Relaxed structures from a DFT study of interstitial O in amorphous In-Zn oxide (In:Zn = 5:1)

They can include metastable forms and reference structures, such as a clean host or a free molecule. Learned potentials proposed many of the starting structures, and made any amorphous part.

A periodic cell (In60O103Zn12), relaxed in r2SCAN:
175
Lattice="13.2524 0 0 0 13.2524 0 0 0 13.2524" pbc="T T T"
O 12.157 5.475 0.003
In 10.752 6.986 0.056
In 6.793 9.688 0.051
O 4.744 2.112 0.196
O 4.691 9.873 0.223
In 7.469 6.472 0.319
Zn 4.236 11.71 0.366
O 6.393 4.695 0.483
In 10.144 11.484 0.601
O 11.303 2.857 0.686
O 3.644 2.97 0.702
O 6.087 12.577 0.829
O 8.845 13.215 0.759
O 1.44 4.197 0.88
Zn 9.769 4.328 1.063
O 1.517 9.278 1.283
O 6.847 8.126 1.389
O 3.185 12.945 1.427
O 11.745 10.236 1.5
O 8.51 10.465 1.487
In 10.115 1.371 1.691
In 13.029 12.022 1.71
In 1.757 2.235 1.75
In 12.686 4.558 1.821
In 2.276 5.913 1.843
In 12.924 8.335 1.899
In 4.901 0.881 1.961
O 10.896 7.693 2.019
O 8.386 5.732 2.108
O 11.096 12.78 2.062
O 8.808 2.971 2.184
In 6.99 4.088 2.401
O 3.49 7.61 2.365
O 0.655 0.569 2.504
In 7.329 11.945 2.514
O 0.351 6.375 2.635
Zn 10.146 9.531 2.646
O 10.861 4.753 2.848
O 6.021 2.34 3.074
O 0.413 3.249 3.149
Zn 7.328 8.584 3.097
O 3.261 1.749 3.203
In 2.3 9.354 3.286
O 0.918 11.286 3.278
In 2.451 12.798 3.407
In 9.881 6.547 3.48
O 8.43 0.02 3.633
O 3.013 4.986 3.64
O 5.65 12.925 3.583
O 10.938 1.656 3.729
O 3.511 10.961 3.801
O 5.761 4.873 3.95
O 9.096 8.449 4.026
O 0.136 8.884 3.963
O 6.849 10.371 3.968
In 4.371 6.845 4.132
In 13.021 1.44 4.219
In 4.329 3.276 4.186
In 9.818 3.399 4.167
O 10.761 10.633 4.214
In 10.33 12.794 4.269
Zn 1.217 4.431 4.453
O 6.381 7.519 4.468
In 6.87 1.076 4.734
In 12.836 10.83 4.832
In 5.209 11.291 4.945
O 8.878 5.38 4.984
O 2.768 8.158 5.07
O 1.749 0.554 5.192
O 11.269 7.113 5.207
O 12.278 12.924 5.215
O 8.326 2.46 5.345
In 0.158 7.412 5.386
In 6.882 5.68 5.57
Zn 7.056 9.024 5.55
O 0.316 2.884 5.689
In 10.384 9.096 5.749
O 5.147 1.785 5.896
O 1.085 5.674 5.908
O 10.745 3.876 6.063
O 3.359 3.766 6.152
O 4.81 6.229 6.208
O 1.236 10.537 6.18
O 6.473 12.63 6.238
O 9.685 12.86 6.296
O 5.301 9.471 6.441
In 2.053 2.216 6.589
O 3.821 11.738 6.557
In 10.138 5.822 6.673
In 3.118 9.555 6.707
O 8.539 9.706 6.67
O 11.714 10.512 6.757
In 1.856 12.442 6.751
In 2.875 5.967 6.889
In 8.171 11.768 7.007
In 9.137 2.773 7.22
O 6.809 4.207 7.21
O 7.534 6.959 7.195
In 12.314 3.304 7.3
In 11.497 12.837 7.317
In 5.008 3.298 7.409
O 0.176 8.129 7.409
In 4.884 0.125 7.503
In 5.505 7.729 7.697
O 10.487 7.652 7.682
O 2.772 0.768 7.903
O 11.13 1.703 7.856
O 3.335 7.789 7.959
In 0.095 10.176 8.076
O 0.215 12.636 8.057
O 0.831 2.748 8.382
O 9.401 4.642 8.354
O 12.478 5.103 8.354
In 8.646 8.36 8.425
O 8.579 1.575 8.745
O 2.992 4.88 8.683
O 2.154 10.137 8.709
O 5.333 1.83 8.843
In 12.307 7.133 8.825
In 7.375 5.312 8.946
O 7.714 11.788 8.969
O 6.721 8.88 9.13
In 1.049 4.653 9.345
O 5.582 6.323 9.305
O 10.897 12.476 9.345
O 4.708 12.401 9.422
In 1.084 0.978 9.48
Zn 7.142 2.068 9.798
In 6.13 10.819 9.834
In 10.37 1.36 9.913
In 2.51 8.31 9.879
O 8.657 6.673 9.971
O 0.942 6.819 10.011
O 9.501 9.499 10.004
O 12.659 10.043 10.063
Zn 4.052 5.562 10.229
O 4.476 9.707 10.286
In 2.983 11.197 10.444
In 9.25 11.593 10.385
O 7.24 3.904 10.542
In 9.989 5.144 10.589
Zn 5.519 7.949 10.629
O 1.297 12.471 10.576
In 4.381 0.879 10.661
O 2.568 1.824 10.736
O 11.439 6.845 10.734
O 12.448 1.058 10.755
O 10.805 3.278 10.849
In 12.485 12.102 10.868
O 9.046 0.267 11.21
O 3.775 7.26 11.213
Zn 8.493 8.175 11.179
O 0.626 4.23 11.337
In 11.241 9.124 11.27
O 4.117 4.101 11.396
O 6.274 1.389 11.473
O 2.102 9.553 11.64
O 7.278 11.107 11.734
O 10.813 11.213 11.913
In 0.337 6.412 12.031
O 3.597 12.583 11.971
In 12.426 2.723 12.14
In 5.921 3.499 12.145
O 6.821 7.898 12.051
In 2.373 3.349 12.244
Zn 1.762 0.009 12.481
In 7.42 13.186 12.496
O 9.685 8.587 12.634
O 9.301 5.509 12.735
O 12.662 8.302 12.785
Zn 0.64 9.948 12.826
O 0.998 1.754 13.022
O 0.286 11.879 12.95
In 3.227 8.426 13.145
O 2.027 6.735 13.2

A periodic cell (In60O103Zn12), relaxed in HSE06:
175
Lattice="13.2524 0 0 0 13.2524 0 0 0 13.2524" pbc="T T T"
O 12.171 5.502 0.008
In 6.792 9.674 0.03
In 10.77 7.007 0.053
O 4.739 2.13 0.237
O 4.695 9.859 0.231
In 7.481 6.458 0.32
Zn 4.263 11.718 0.36
O 6.435 4.669 0.474
In 10.155 11.516 0.599
O 8.906 0.015 0.702
O 11.311 2.867 0.674
O 3.638 2.956 0.688
O 6.12 12.59 0.842
O 1.45 4.21 0.893
Zn 9.775 4.34 1.077
O 1.505 9.272 1.305
O 6.917 8.135 1.365
O 11.744 10.25 1.494
O 8.526 10.505 1.481
O 3.223 12.937 1.453
In 10.142 1.39 1.689
In 13.026 12.03 1.715
In 1.758 2.257 1.757
In 12.696 4.577 1.819
In 2.282 5.927 1.849
In 12.922 8.346 1.928
In 4.911 0.876 1.979
O 10.908 7.693 2.017
O 8.388 5.722 2.112
O 11.108 12.796 2.063
O 8.828 2.974 2.207
In 7.002 4.076 2.402
O 3.487 7.604 2.392
O 0.668 0.581 2.504
In 7.319 11.92 2.533
O 0.357 6.383 2.612
Zn 10.141 9.543 2.635
O 10.872 4.762 2.856
O 6.037 2.33 3.074
O 0.405 3.26 3.149
Zn 7.312 8.567 3.102
O 3.267 1.772 3.196
In 2.307 9.361 3.291
O 0.899 11.298 3.284
In 2.439 12.803 3.398
In 9.883 6.55 3.475
O 3.029 4.986 3.642
O 5.669 12.917 3.588
O 8.438 13.236 3.635
O 10.949 1.661 3.73
O 3.493 10.981 3.806
O 5.786 4.845 3.961
O 9.101 8.447 4.01
O 0.148 8.88 3.988
O 6.815 10.355 3.964
In 13.03 1.446 4.216
In 4.34 3.282 4.173
In 9.832 3.4 4.172
In 4.346 6.866 4.158
O 10.773 10.635 4.213
In 10.34 12.794 4.269
Zn 1.226 4.448 4.444
O 6.36 7.512 4.463
In 6.895 1.063 4.72
In 12.837 10.831 4.841
In 5.193 11.291 4.94
O 8.878 5.392 4.985
O 2.798 8.215 5.063
O 1.757 0.56 5.187
O 11.262 7.133 5.216
O 12.278 12.932 5.213
O 8.357 2.434 5.353
In 0.135 7.429 5.427
In 6.876 5.696 5.562
Zn 7.033 9.021 5.56
O 0.332 2.885 5.692
In 10.374 9.107 5.734
O 5.178 1.742 5.865
O 1.124 5.717 5.885
O 10.751 3.889 6.065
O 3.401 3.731 6.185
O 4.791 6.239 6.199
O 1.231 10.543 6.201
O 6.471 12.601 6.241
O 9.699 12.81 6.296
O 5.294 9.47 6.458
In 2.056 2.219 6.599
O 3.808 11.73 6.554
In 10.121 5.824 6.667
In 3.116 9.558 6.717
O 8.542 9.698 6.663
O 11.724 10.496 6.746
In 1.849 12.449 6.734
In 2.887 5.942 6.918
In 8.167 11.752 7.003
In 9.151 2.789 7.221
O 6.811 4.23 7.197
O 7.503 6.979 7.184
In 12.319 3.298 7.29
In 11.499 12.845 7.316
In 5.086 3.217 7.353
O 0.148 8.126 7.437
In 4.881 0.086 7.501
O 10.463 7.63 7.685
In 5.491 7.725 7.702
O 11.133 1.709 7.848
O 2.769 0.761 7.887
O 3.326 7.791 7.958
O 0.216 12.652 8.039
In 0.088 10.174 8.079
O 9.384 4.651 8.34
O 12.481 5.098 8.337
O 0.825 2.741 8.389
In 8.632 8.354 8.42
O 8.592 1.616 8.749
O 2.913 4.925 8.719
O 2.14 10.116 8.726
O 5.342 1.787 8.818
In 12.28 7.117 8.829
In 7.359 5.301 8.952
O 7.715 11.753 8.959
O 6.713 8.874 9.13
O 5.572 6.316 9.294
O 10.898 12.492 9.341
In 1.004 4.651 9.368
O 4.706 12.383 9.418
In 1.09 0.971 9.473
Zn 7.141 2.046 9.816
In 6.132 10.809 9.843
In 10.367 1.366 9.908
In 2.486 8.294 9.872
O 8.638 6.651 9.964
O 0.904 6.828 10.042
O 9.491 9.497 9.994
O 12.629 10.07 10.053
Zn 4.04 5.558 10.229
O 4.481 9.72 10.307
In 2.971 11.179 10.45
In 9.255 11.593 10.365
O 7.184 3.892 10.533
In 9.989 5.155 10.595
Zn 5.514 7.942 10.626
O 1.283 12.466 10.564
In 4.383 0.844 10.651
O 2.577 1.789 10.745
O 11.403 6.851 10.714
O 12.442 1.062 10.759
O 10.799 3.287 10.845
In 12.475 12.111 10.866
O 9.007 0.261 11.159
O 3.758 7.272 11.197
Zn 8.498 8.155 11.172
In 11.232 9.136 11.26
O 4.096 4.108 11.415
O 0.622 4.219 11.353
O 6.251 1.371 11.486
O 2.089 9.548 11.639
O 7.263 11.106 11.742
O 10.803 11.228 11.908
O 3.584 12.564 11.965
In 12.42 2.723 12.134
In 5.892 3.49 12.148
In 0.359 6.428 12.06
O 6.823 7.88 12.05
In 2.367 3.332 12.243
Zn 1.748 0.016 12.459
In 7.434 13.183 12.499
O 9.698 8.582 12.613
O 9.318 5.532 12.743
O 12.654 8.307 12.769
Zn 0.633 9.949 12.844
O 0.998 1.766 13.028
O 0.282 11.885 12.961
In 3.226 8.44 13.113
O 2.049 6.752 13.21

A periodic cell (In60O103Zn12, charge -1, net moment 1 μB), relaxed in r2SCAN:
175
Lattice="13.2524 0 0 0 13.2524 0 0 0 13.2524" pbc="T T T"
O 4.347 2.214 0.039
In 10.799 6.945 0.016
In 6.863 9.67 0.039
O 12.269 5.483 0.061
O 4.743 9.841 0.212
In 7.489 6.433 0.276
Zn 4.266 11.663 0.352
O 6.395 4.667 0.495
In 10.156 11.614 0.522
O 11.442 2.983 0.777
O 6.01 12.627 0.774
O 1.813 4.104 0.878
O 8.682 13.24 0.934
Zn 9.778 4.334 1.088
O 1.529 9.277 1.289
O 3.096 12.918 1.315
O 6.902 8.091 1.359
O 8.513 10.514 1.401
O 11.704 10.244 1.457
In 10.252 1.358 1.554
In 4.833 1.004 1.728
In 1.653 2.217 1.762
In 2.334 5.918 1.825
In 12.934 12.002 1.802
In 12.655 4.597 1.895
In 12.929 8.318 1.863
O 10.916 7.666 1.99
O 8.4 5.711 2.091
O 8.862 2.928 2.155
O 11.001 12.723 2.227
O 3.527 7.62 2.349
In 7.037 4.076 2.403
In 7.326 12.033 2.45
O 0.589 0.565 2.519
Zn 10.141 9.564 2.588
O 0.407 6.357 2.656
O 10.846 4.778 2.911
O 3.264 1.816 3.038
O 6.008 2.342 2.977
O 0.416 3.282 3.145
Zn 7.3 8.594 3.073
In 2.304 9.341 3.282
O 0.912 11.295 3.303
In 2.464 12.795 3.333
In 9.847 6.57 3.472
O 5.565 12.992 3.491
O 3.074 5.003 3.619
O 10.937 1.659 3.718
O 3.514 10.969 3.722
O 8.34 13.144 3.845
O 0.146 8.874 3.919
O 6.805 10.389 3.895
O 5.803 4.847 3.963
O 9.086 8.486 3.967
In 4.394 6.845 4.127
In 12.99 1.434 4.246
In 4.352 3.265 4.176
In 9.81 3.38 4.168
O 10.77 10.614 4.226
In 10.306 12.811 4.321
Zn 1.306 4.413 4.44
O 6.395 7.516 4.47
In 6.806 1.099 4.702
In 12.823 10.812 4.84
In 5.2 11.354 4.868
O 8.862 5.38 4.989
O 2.823 8.165 5.049
O 1.797 0.582 5.111
O 11.233 7.114 5.168
In 0.118 7.355 5.299
O 12.285 12.919 5.253
O 8.31 2.454 5.36
Zn 7.035 9.073 5.506
In 6.871 5.658 5.601
O 0.289 2.869 5.682
In 10.376 9.088 5.73
O 5.12 1.861 5.873
O 1.089 5.65 5.866
O 3.292 3.777 6.071
O 10.744 3.874 6.076
O 1.259 10.524 6.138
O 4.793 6.232 6.214
O 6.444 12.661 6.23
O 5.313 9.487 6.436
O 9.721 12.876 6.384
O 3.825 11.748 6.499
In 2.038 2.215 6.566
O 8.527 9.724 6.637
In 10.118 5.813 6.681
In 3.142 9.567 6.684
In 1.856 12.447 6.659
O 11.715 10.51 6.768
In 2.834 6.034 6.878
In 8.149 11.79 6.979
In 9.162 2.72 7.231
O 7.539 6.949 7.206
In 12.333 3.341 7.321
O 6.725 4.221 7.257
O 0.265 8.061 7.266
In 11.538 12.829 7.383
In 4.865 0.167 7.483
In 4.87 3.4 7.468
O 10.501 7.635 7.66
In 5.52 7.75 7.686
O 2.773 0.75 7.848
O 11.135 1.726 7.866
O 3.341 7.815 7.964
In 0.12 10.108 8.01
O 0.275 12.623 8.018
O 0.866 2.725 8.356
O 9.381 4.603 8.364
O 12.544 5.106 8.409
In 8.659 8.361 8.395
O 3.105 4.814 8.608
O 2.151 10.159 8.7
O 8.594 1.602 8.841
O 5.307 1.864 8.824
In 12.408 7.196 8.84
In 7.356 5.313 8.975
O 7.778 11.823 8.976
O 6.741 8.926 9.109
O 5.589 6.39 9.315
In 1.141 4.571 9.381
O 4.721 12.425 9.39
In 1.129 0.916 9.466
O 11.005 12.534 9.458
O 12.667 9.171 9.723
Zn 7.085 2.171 9.762
In 6.152 10.863 9.822
In 10.412 1.418 9.936
O 8.685 6.663 9.948
In 2.477 8.332 9.877
O 1.076 6.702 9.988
O 9.52 9.479 9.971
Zn 4.056 5.627 10.213
O 4.483 9.766 10.276
In 2.933 11.218 10.428
In 9.338 11.556 10.357
O 12.56 1.28 10.635
O 2.634 1.838 10.632
O 7.091 3.941 10.578
In 10.039 5.148 10.557
Zn 5.516 8.019 10.62
In 4.422 0.857 10.694
O 1.179 12.441 10.669
O 11.513 6.703 10.802
O 10.749 3.271 10.952
Zn 8.507 8.164 11.148
O 3.776 7.327 11.212
In 11.285 9.049 11.23
In 12.386 12.525 11.341
O 9.217 0.207 11.357
O 0.71 4.178 11.387
O 6.333 1.365 11.459
O 4.069 4.259 11.462
O 2.08 9.578 11.637
O 7.325 11.128 11.72
O 10.914 11.056 11.852
O 3.628 12.537 11.939
In 0.382 6.369 11.99
O 6.837 7.894 12.025
In 12.454 2.763 12.173
In 5.792 3.439 12.214
In 2.521 3.199 12.289
In 7.436 13.182 12.514
O 9.711 8.526 12.59
O 9.33 5.479 12.738
Zn 1.89 13.167 12.706
O 12.702 8.289 12.783
O 11.126 0.301 12.9
Zn 0.637 9.948 12.857
O 1.061 1.701 13.031
In 3.24 8.431 13.128
O 0.342 11.874 13.091
O 2.016 6.763 13.213

A periodic cell (In60O103Zn12, charge -1, net moment 1 μB), relaxed in HSE06:
175
Lattice="13.2524 0 0 0 13.2524 0 0 0 13.2524" pbc="T T T"
In 10.791 6.966 0.015
In 6.865 9.644 0.038
O 12.261 5.508 0.084
In 7.499 6.424 0.275
O 4.746 9.78 0.253
O 6.452 4.626 0.437
Zn 4.271 11.599 0.433
In 10.161 11.607 0.538
O 6.035 12.614 0.743
O 11.441 2.989 0.77
O 1.978 4.08 0.868
O 8.732 13.248 0.902
Zn 9.784 4.337 1.077
O 1.508 9.277 1.324
O 6.978 8.09 1.358
O 8.505 10.533 1.402
O 3.109 12.889 1.355
O 11.691 10.255 1.465
In 10.265 1.368 1.587
In 4.835 0.978 1.667
In 1.628 2.24 1.753
In 2.365 5.906 1.822
In 12.927 11.994 1.828
In 12.622 4.62 1.909
In 12.949 8.288 1.9
O 10.944 7.653 1.996
O 8.423 5.703 2.077
O 8.897 2.929 2.172
O 11.012 12.738 2.226
In 7.069 4.071 2.361
O 3.521 7.599 2.369
In 7.331 12.023 2.438
O 0.59 0.579 2.529
O 0.436 6.326 2.626
Zn 10.166 9.565 2.606
O 6.024 2.336 2.804
O 10.847 4.79 2.937
O 3.281 1.836 2.952
O 0.412 3.31 3.126
Zn 7.302 8.622 3.085
In 2.312 9.38 3.287
O 0.901 11.313 3.327
In 2.446 12.831 3.341
O 5.612 12.985 3.447
In 9.857 6.582 3.48
O 3.099 4.993 3.638
O 10.97 1.667 3.73
O 3.499 11.028 3.753
O 8.373 13.133 3.809
O 5.869 4.826 3.931
O 0.162 8.861 3.946
O 6.781 10.409 3.917
O 9.104 8.493 3.962
In 4.378 3.289 4.055
In 9.838 3.385 4.175
In 4.365 6.9 4.157
O 10.791 10.622 4.237
In 13.017 1.449 4.267
In 10.328 12.809 4.329
Zn 1.298 4.46 4.42
O 6.374 7.547 4.458
In 6.854 1.117 4.587
In 12.832 10.806 4.864
In 5.192 11.413 4.873
O 8.892 5.421 5.004
O 2.866 8.266 5.022
O 1.822 0.63 5.116
O 11.248 7.146 5.192
O 8.358 2.43 5.336
O 12.3 12.932 5.257
In 0.118 7.395 5.381
O 5.185 1.953 5.543
Zn 6.994 9.101 5.53
In 6.893 5.723 5.55
O 0.334 2.898 5.689
In 10.36 9.114 5.741
O 1.163 5.715 5.838
O 10.753 3.886 6.077
O 3.379 3.772 6.196
O 4.8 6.248 6.187
O 1.263 10.546 6.167
O 6.393 12.694 6.262
O 9.73 12.806 6.374
O 5.305 9.5 6.488
O 3.81 11.737 6.545
In 2.062 2.268 6.635
O 8.516 9.75 6.642
In 1.841 12.478 6.635
In 10.151 5.826 6.689
In 3.138 9.569 6.704
O 11.733 10.503 6.759
In 2.892 5.931 6.934
In 8.109 11.817 6.982
In 9.151 2.775 7.219
In 5.143 3.21 7.194
O 6.862 4.25 7.176
O 7.495 6.994 7.195
In 12.332 3.329 7.312
O 0.234 8.088 7.323
In 11.54 12.841 7.376
In 4.837 0.001 7.666
In 5.498 7.748 7.698
O 10.462 7.651 7.663
O 2.77 0.74 7.839
O 11.14 1.724 7.847
O 3.329 7.807 7.946
In 0.115 10.136 8.033
O 0.276 12.631 8.006
O 0.838 2.732 8.389
O 9.392 4.632 8.358
O 12.472 5.142 8.361
In 8.627 8.375 8.39
O 5.404 1.785 8.63
O 2.887 4.943 8.738
O 2.133 10.129 8.733
O 8.62 1.619 8.794
In 12.346 7.248 8.872
In 7.342 5.313 8.953
O 7.728 11.794 8.973
O 6.723 8.903 9.146
O 5.561 6.353 9.291
In 0.989 4.627 9.411
O 11.009 12.526 9.437
In 1.151 0.912 9.478
O 4.703 12.425 9.589
Zn 7.065 2.086 9.707
O 12.577 9.233 9.72
In 10.398 1.415 9.915
O 8.653 6.648 9.94
In 2.452 8.292 9.857
In 6.148 10.824 9.894
O 0.962 6.767 10.047
O 9.482 9.492 9.976
Zn 4.02 5.592 10.208
O 4.469 9.748 10.305
In 9.333 11.569 10.319
O 7.057 3.889 10.489
In 10.029 5.153 10.542
In 2.901 11.173 10.466
O 12.553 1.268 10.633
O 2.673 1.788 10.642
Zn 5.498 7.972 10.622
O 1.158 12.424 10.657
O 11.455 6.719 10.803
O 10.745 3.274 10.927
In 4.4 0.787 11.041
Zn 8.485 8.148 11.138
O 3.744 7.314 11.199
In 11.244 9.077 11.247
O 9.216 0.184 11.307
In 12.382 12.509 11.302
O 6.385 1.325 11.423
O 0.671 4.175 11.414
O 4.078 4.283 11.527
O 2.047 9.54 11.646
O 7.311 11.1 11.745
O 10.896 11.086 11.861
In 0.367 6.405 12.035
O 6.822 7.866 12.037
O 3.531 12.415 12.046
In 5.819 3.435 12.147
In 12.428 2.745 12.161
In 2.506 3.198 12.243
In 7.491 13.162 12.495
O 9.689 8.526 12.584
O 9.338 5.494 12.732
O 12.665 8.297 12.796
Zn 1.836 13.138 12.781
O 11.199 0.335 12.919
Zn 0.623 9.937 12.886
O 1.058 1.712 13.035
O 4.382 2.034 13.086
In 3.236 8.418 13.083
O 0.3 11.869 13.109
O 2.004 6.78 13.236

A periodic cell (In60O103Zn12, charge -2), relaxed in r2SCAN:
175
Lattice="13.2524 0 0 0 13.2524 0 0 0 13.2524" pbc="T T T"
In 10.811 6.949 0.003
In 6.871 9.665 0.032
O 11.531 0.09 0.079
O 4.327 2.253 0.08
O 12.28 5.487 0.052
O 4.75 9.837 0.212
In 7.499 6.422 0.272
Zn 4.299 11.668 0.34
O 6.407 4.655 0.491
In 10.142 11.644 0.518
O 11.443 2.996 0.771
O 6.023 12.656 0.765
O 8.704 0.022 0.898
O 1.773 4.134 0.879
Zn 9.791 4.306 1.073
O 6.902 8.08 1.348
O 1.558 9.192 1.29
O 3.12 12.917 1.318
O 11.682 10.264 1.446
O 8.486 10.531 1.385
In 10.344 1.299 1.565
In 4.823 1.009 1.738
In 12.811 12.168 1.683
In 1.65 2.259 1.777
In 2.321 5.945 1.824
In 12.664 4.626 1.896
In 12.899 8.379 1.869
O 10.912 7.672 1.976
O 8.402 5.703 2.087
O 8.886 2.908 2.151
O 3.56 7.609 2.338
In 7.06 4.057 2.397
In 7.336 12.06 2.436
O 10.863 12.633 2.419
O 0.564 0.624 2.52
Zn 10.148 9.608 2.607
O 0.403 6.393 2.658
O 10.851 4.794 2.902
O 3.256 1.836 3.041
O 6.009 2.342 2.978
Zn 7.304 8.597 3.059
O 0.406 3.312 3.164
O 0.812 11.333 3.19
In 2.296 9.327 3.267
In 2.384 12.776 3.296
In 9.846 6.582 3.457
O 5.549 12.995 3.475
O 3.073 5.013 3.615
O 10.954 1.678 3.732
O 3.455 10.974 3.732
O 0.155 8.897 3.919
O 6.778 10.39 3.877
O 8.295 13.127 3.896
O 5.812 4.846 3.951
O 9.081 8.492 3.95
In 9.817 3.389 4.149
In 4.406 6.838 4.116
In 4.349 3.276 4.168
In 12.987 1.445 4.274
O 10.761 10.582 4.283
Zn 1.31 4.423 4.45
In 10.27 12.829 4.399
O 6.401 7.515 4.463
In 6.791 1.109 4.703
In 12.815 10.854 4.795
In 5.175 11.366 4.837
O 8.869 5.388 4.979
O 2.822 8.158 5.036
O 1.786 0.583 5.1
O 11.239 7.112 5.161
O 8.312 2.466 5.344
In 0.123 7.366 5.285
O 12.278 12.941 5.298
Zn 7.03 9.085 5.485
In 6.88 5.658 5.59
O 0.297 2.882 5.701
In 10.392 9.082 5.756
O 5.114 1.872 5.862
O 1.088 5.663 5.866
O 3.284 3.779 6.067
O 10.753 3.879 6.067
O 1.246 10.535 6.11
O 4.796 6.225 6.201
O 6.42 12.66 6.218
O 5.305 9.481 6.422
O 9.694 12.9 6.431
O 3.815 11.741 6.486
In 2.037 2.212 6.577
O 8.519 9.718 6.628
In 10.124 5.818 6.668
In 3.132 9.571 6.666
In 1.85 12.451 6.652
O 11.715 10.535 6.789
In 2.838 6.03 6.869
In 8.122 11.781 6.962
In 9.17 2.721 7.215
O 6.728 4.223 7.243
O 7.546 6.946 7.198
In 12.326 3.34 7.334
O 0.257 8.066 7.255
In 11.536 12.822 7.409
In 4.858 0.159 7.474
In 4.875 3.401 7.458
O 10.499 7.643 7.651
In 5.523 7.747 7.666
O 2.78 0.749 7.84
O 11.129 1.736 7.881
O 3.343 7.813 7.945
In 0.117 10.114 8.004
O 0.288 12.642 8.021
O 0.855 2.711 8.374
O 9.392 4.612 8.351
O 12.558 5.109 8.409
In 8.655 8.365 8.393
O 3.109 4.807 8.598
O 2.146 10.157 8.683
O 8.571 1.625 8.812
O 5.303 1.862 8.808
In 12.417 7.196 8.84
In 7.367 5.306 8.966
O 7.752 11.789 8.951
O 6.732 8.914 9.103
O 5.593 6.376 9.287
In 1.151 4.563 9.383
O 4.708 12.418 9.374
O 10.993 12.553 9.444
In 1.091 0.901 9.486
O 12.671 9.159 9.715
Zn 7.082 2.16 9.774
In 6.137 10.858 9.825
O 8.691 6.661 9.943
In 2.506 8.326 9.863
In 10.369 1.385 9.95
O 1.096 6.697 9.981
O 9.518 9.487 9.965
Zn 4.072 5.614 10.201
O 4.465 9.756 10.249
In 9.338 11.578 10.328
In 2.913 11.214 10.432
O 2.618 1.847 10.618
O 7.084 3.943 10.573
In 10.049 5.142 10.552
Zn 5.54 8.008 10.6
In 4.4 0.859 10.654
O 12.526 1.26 10.7
O 1.174 12.438 10.675
O 11.522 6.694 10.796
O 10.743 3.26 10.95
Zn 8.522 8.164 11.144
O 3.811 7.313 11.197
In 11.296 9.088 11.229
O 9.113 0.193 11.272
O 0.712 4.177 11.385
O 4.066 4.247 11.449
O 6.285 1.384 11.459
In 12.429 12.561 11.535
O 2.106 9.54 11.621
O 7.28 11.109 11.716
O 10.912 11.086 11.835
O 3.656 12.534 11.928
In 0.394 6.375 11.984
O 6.85 7.881 12.016
In 12.462 2.775 12.187
In 5.784 3.432 12.217
In 2.522 3.2 12.296
In 7.435 13.188 12.481
O 9.727 8.533 12.577
O 9.341 5.479 12.735
O 12.709 8.289 12.771
Zn 1.949 13.165 12.759
Zn 0.688 9.899 12.872
O 1.105 1.705 13.042
In 3.275 8.406 13.112
O 0.528 11.785 13.12
O 2.058 6.732 13.178
